Relaxed crystal structures

HfZr2N4 (Cmcm), relaxed in r2SCAN+rVV10:
{"group": "Cmcm", "cell": {"a": 3.107, "b": 10.416, "c": 10.447}, "sites": [["Hf", "4c", 0, 0.1161, 0.25], ["Zr", "8f", 0, 0.3685, 0.0742], ["N", "4a", 0, 0, 0], ["N", "4c", 0, 0.4765, 0.25], ["N", "8f", 0, 0.2713, 0.6225]]}

Zr3N4 (Pnma), relaxed in r2SCAN+rVV10:
{"group": "Pnma", "cell": {"a": 9.746, "b": 3.278, "c": 10.807}, "sites": [["Zr", "4c", 0.0689, 0.25, 0.1244], ["Zr", "4c", 0.1074, 0.25, 0.5935], ["Zr", "4c", 0.2319, 0.25, 0.852], ["N", "4c", 0.0047, 0.25, 0.7739], ["N", "4c", 0.2633, 0.25, 0.2145], ["N", "4c", 0.3564, 0.25, 0.4816], ["N", "4c", 0.3971, 0.25, 0.9722]]}

HfZr2N4 (Pnma), relaxed in r2SCAN+rVV10:
{"group": "Pnma", "cell": {"a": 9.713, "b": 3.26, "c": 10.788}, "sites": [["Hf", "4c", 0.0686, 0.25, 0.1233], ["Zr", "4c", 0.107, 0.25, 0.5941], ["Zr", "4c", 0.2316, 0.25, 0.8515], ["N", "4c", 0.0042, 0.25, 0.7752], ["N", "4c", 0.2625, 0.25, 0.2131], ["N", "4c", 0.3586, 0.25, 0.4817], ["N", "4c", 0.3967, 0.25, 0.9718]]}

Hf3N4 (Pnma), relaxed in r2SCAN+rVV10:
{"group": "Pnma", "cell": {"a": 9.745, "b": 3.229, "c": 10.672}, "sites": [["Hf", "4c", 0.0694, 0.25, 0.1245], ["Hf", "4c", 0.1067, 0.25, 0.5932], ["Hf", "4c", 0.2279, 0.25, 0.8532], ["N", "4c", 0.0078, 0.25, 0.775], ["N", "4c", 0.2619, 0.25, 0.2145], ["N", "4c", 0.3582, 0.25, 0.4822], ["N", "4c", 0.3967, 0.25, 0.9702]]}

BiSbO4 (C2/c), relaxed in r2SCAN+rVV10:
{"group": "C2/c", "cell": {"a": 12.012, "b": 4.904, "c": 5.456, "beta": 105.82}, "sites": [["Bi", "4e", 0, 0.242, 0.25], ["Sb", "4c", 0.25, 0.25, 0], ["O", "8f", 0.0958, 0.0935, 0.9621], ["O", "8f", 0.1874, 0.4498, 0.6721]]}

Hf2ZrN4 (Cmcm), relaxed in r2SCAN+rVV10:
{"group": "Cmcm", "cell": {"a": 3.1, "b": 10.342, "c": 10.391}, "sites": [["Hf", "8f", 0, 0.3683, 0.0726], ["Zr", "4c", 0, 0.115, 0.25], ["N", "4a", 0, 0, 0], ["N", "4c", 0, 0.4722, 0.25], ["N", "8f", 0, 0.2702, 0.6207]]}

Hf2ZrN4 (Pnma), relaxed in r2SCAN+rVV10:
{"group": "Pnma", "cell": {"a": 9.799, "b": 3.238, "c": 10.712}, "sites": [["Hf", "4c", 0.0695, 0.25, 0.1249], ["Zr", "4c", 0.1077, 0.25, 0.5933], ["Hf", "4c", 0.2265, 0.25, 0.8544], ["N", "4c", 0.0102, 0.25, 0.7771], ["N", "4c", 0.2594, 0.25, 0.2165], ["N", "4c", 0.358, 0.25, 0.483], ["N", "4c", 0.3963, 0.25, 0.9695]]}
